Relaxed structures from a DFT study of B on Si's site next to interstitial Ni in Si (Fd-3m)

They can include metastable forms and reference structures, such as a clean host or a free molecule. Learned potentials proposed many of the starting structures, and made any amorphous part.

A periodic cell (BNiSi255, charge -1), relaxed in HSEsol:
257
Lattice="-10.831 10.831 10.831 10.831 -10.831 10.831 10.831 10.831 -10.831" pbc="T T T"
Si 10.812 10.779 -10.779
Si 9.587 9.308 -9.308
Ni 11.941 9.233 -9.233
B 10.779 8.071 -8.071
Si 8.174 10.785 -8.133
Si 9.616 6.909 -6.909
Si 12.015 9.308 -6.88
Si 14.88 6.769 -6.769
Si 6.785 9.48 -6.766
Si 9.477 12.173 -6.769
Si 6.769 14.889 -6.767
Si 10.817 5.465 -5.465
Si 8.172 8.109 -5.465
Si 13.492 8.133 -5.467
Si 10.84 10.785 -5.467
Si 5.425 5.42 -5.419
Si 16.241 5.419 -5.419
Si 5.42 10.827 -5.418
Si 8.126 13.534 -5.419
Si 5.414 16.245 -5.413
Si 4.067 4.067 -4.066
Si 9.485 4.091 -4.091
Si 14.892 4.061 -4.061
Si 6.799 6.778 -4.091
Si 12.187 6.767 -4.077
Si 4.064 9.479 -4.061
Si 9.474 9.48 -4.077
Si 6.769 12.185 -4.061
Si 4.058 14.896 -4.055
Si 5.419 2.712 -2.711
Si 10.827 2.724 -2.724
Si 16.246 2.708 -2.707
Si 2.709 5.415 -2.71
Si 8.127 5.42 -2.717
Si 13.534 5.418 -2.712
Si 5.432 8.12 -2.724
Si 10.832 8.125 -2.724
Si 2.708 10.833 -2.706
Si 8.125 10.827 -2.712
Si 5.415 13.539 -2.707
Si 2.702 16.248 -2.698
Si 4.066 1.359 -1.359
Si 9.477 1.363 -1.363
Si 14.898 1.35 -1.35
Si 1.355 4.059 -1.354
Si 6.774 4.067 -1.36
Si 12.186 4.062 -1.356
Si 17.603 4.056 -1.35
Si 4.071 6.77 -1.363
Si 9.481 6.774 -1.362
Si 14.891 6.766 -1.356
Si 1.353 9.478 -1.353
Si 6.769 9.479 -1.356
Si 12.181 9.474 -1.36
Si 4.058 12.191 -1.35
Si 9.474 12.183 -1.356
Si 6.763 14.896 -1.35
Si 20.31 1.32 -1.32
Si 1.343 14.922 -1.323
Si 4.027 17.603 -1.32
Si 5.413 0.003 -0.002
Si 10.829 0.005 -0.004
Si 16.255 -0.003 0.004
Si 2.71 2.706 -0.002
Si 8.122 2.71 -0.001
Si 13.54 2.706 -0.001
Si 18.955 2.698 0.006
Si 0 5.412 0.001
Si 5.417 5.415 -0.001
Si 10.831 5.417 -0.003
Si 16.247 5.413 -0.001
Si 2.712 8.122 -0.005
Si 8.125 8.123 -0.003
Si 0 10.834 0.001
Si 5.413 10.833 -0.001
Si 2.704 13.548 0.004
Si 8.12 13.54 -0.001
Si 5.405 16.248 0.006
Si 0.009 16.298 0.046
Si 2.655 18.936 0.052
Si 4.05 -1.346 1.347
Si 1.361 1.343 1.347
Si 9.476 -1.352 1.353
Si 14.899 -1.357 1.357
Si 17.629 1.323 1.364
Si 6.766 1.354 1.352
Si 12.186 1.353 1.354
Si -1.35 4.054 1.357
Si 4.061 4.059 1.352
Si 9.477 4.063 1.352
Si 14.902 4.051 1.356
Si 1.355 6.768 1.352
Si 6.77 6.77 1.352
Si 12.187 6.767 1.354
Si 4.061 9.478 1.354
Si 9.474 9.479 1.354
Si 1.35 12.192 1.357
Si 6.758 12.195 1.356
Si 4.03 14.922 1.364
Si 1.184 17.711 1.523
Si 5.399 -2.705 2.706
Si 10.83 -2.709 2.709
Si 16.262 -2.706 2.707
Si 2.655 -0.052 2.726
Si 8.119 -0.001 2.708
Si 13.541 -0.001 2.708
Si 0.002 2.692 2.706
Si 5.393 2.686 2.711
Si 10.83 2.708 2.708
Si 16.262 2.69 2.707
Si -2.707 5.412 2.708
Si 2.706 5.412 2.708
Si 8.116 5.409 2.709
Si 13.543 5.41 2.707
Si -0.001 8.123 2.709
Si 5.415 8.123 2.708
Si 10.83 8.122 2.708
Si -2.706 10.834 2.708
Si 2.706 10.834 2.708
Si 8.117 10.836 2.707
Si 0.001 13.555 2.707
Si 5.397 13.555 2.707
Si -2.659 16.296 2.722
Si 2.661 16.298 2.698
Si 9.475 -4.065 4.065
Si 14.9 -4.057 4.057
Si 6.761 -1.357 4.058
Si 12.185 -1.351 4.064
Si 4.027 1.32 4.059
Si 9.475 1.354 4.062
Si 14.895 1.352 4.065
Si 6.756 4.049 4.061
Si 1.35 4.054 4.058
Si 12.184 4.062 4.064
Si -1.358 6.768 4.065
Si 4.061 6.768 4.062
Si 9.473 6.766 4.063
Si -4.061 9.479 4.061
Si 1.356 9.478 4.064
Si 6.769 9.477 4.064
Si -1.35 12.193 4.058
Si 4.06 12.187 4.065
Si -4.032 14.922 4.053
Si 1.356 14.909 4.065
Si 6.765 14.893 4.064
Si 10.829 -5.422 5.423
Si 8.119 -2.707 5.414
Si 13.542 -2.707 5.414
Si 5.406 -0.006 5.415
Si 10.831 0.005 5.421
Si 2.702 2.698 5.415
Si 8.121 2.707 5.417
Si 13.539 2.709 5.418
Si 0 5.412 5.414
Si 5.414 5.413 5.417
Si 10.831 5.417 5.42
Si -2.715 8.122 5.423
Si 2.712 8.124 5.421
Si 8.124 8.124 5.42
Si -5.414 10.832 5.416
Si 0 10.834 5.414
Si 5.416 10.832 5.418
Si -2.704 13.548 5.412
Si 2.703 13.543 5.413
Si 8.121 13.538 5.418
Si 4.03 -1.364 6.74
Si 1.343 1.323 6.74
Si 9.478 -6.782 6.782
Si 6.765 -4.063 6.769
Si 12.186 -4.061 6.768
Si 9.474 -1.354 6.769
Si 6.763 1.351 6.766
Si 12.182 1.364 6.78
Si -1.356 4.058 6.769
Si 4.058 4.056 6.766
Si 9.475 4.062 6.773
Si -4.075 6.771 6.782
Si 1.353 6.767 6.769
Si 6.769 6.768 6.773
Si 12.181 6.773 6.777
Si -6.77 9.479 6.772
Si -1.354 9.479 6.768
Si 4.071 9.475 6.78
Si 9.48 9.474 6.777
Si -4.057 12.191 6.765
Si 1.355 12.188 6.769
Si 6.772 12.182 6.776
Si 10.828 -8.145 8.145
Si 8.121 -5.418 8.125
Si 5.397 -2.706 8.107
Si 10.83 -2.708 8.123
Si 2.704 -0.003 8.114
Si 8.12 0.001 8.123
Si 0.001 2.69 8.107
Si 5.415 2.708 8.123
Si 10.832 2.724 8.142
Si -2.71 5.414 8.125
Si 2.708 5.413 8.123
Si 8.126 5.419 8.129
Si -5.438 8.121 8.145
Si -0.001 8.123 8.123
Si 5.431 8.125 8.142
Si 10.833 8.126 8.14
Si -8.121 10.834 8.125
Si -2.709 10.832 8.121
Si 2.709 10.832 8.125
Si 8.124 10.825 8.133
Si 9.477 -4.063 9.478
Si 6.758 -1.356 9.467
Si 4.058 1.35 9.471
Si 9.474 1.356 9.479
Si 1.351 4.051 9.467
Si 6.769 4.061 9.478
Si -1.356 6.769 9.478
Si 4.064 6.766 9.479
Si 9.477 6.769 9.49
Si -9.47 9.484 9.489
Si -4.065 9.479 9.477
Si 1.355 9.477 9.478
Si 6.798 9.467 9.508
Si 2.706 -2.708 10.828
Si 8.117 -2.707 10.826
Si 0 -0.001 10.828
Si 5.413 0.001 10.829
Si 2.708 2.706 10.829
Si 8.125 2.712 10.835
Si 0 5.41 10.826
Si 5.42 5.418 10.835
Si -2.712 8.123 10.832
Si 2.71 8.123 10.832
Si 8.174 8.133 10.877
Si 6.769 -4.064 12.185
Si 4.061 -1.354 12.184
Si 9.474 -1.353 12.183
Si 1.353 1.353 12.184
Si 6.769 1.357 12.184
Si -1.357 4.062 12.185
Si 4.064 4.062 12.184
Si 9.474 4.078 12.182
Si -4.07 6.773 12.188
Si 1.354 6.767 12.183
Si 6.785 6.767 12.182
Si 5.415 -2.708 13.539
Si 2.712 0.005 13.54
Si -0.001 2.708 13.539
Si 5.432 2.724 13.542
Si -2.712 5.417 13.539
Si 2.711 5.418 13.539
Si 4.061 -4.062 14.895
Si 1.355 -1.352 14.894
Si -1.354 1.354 14.895
Si 4.071 1.363 14.892
Si 1.355 4.063 14.892
Si 2.709 2.71 16.247
Si 2.706 -2.708 16.25
Si 0 -0.001 16.25
Si 1.355 1.354 17.603
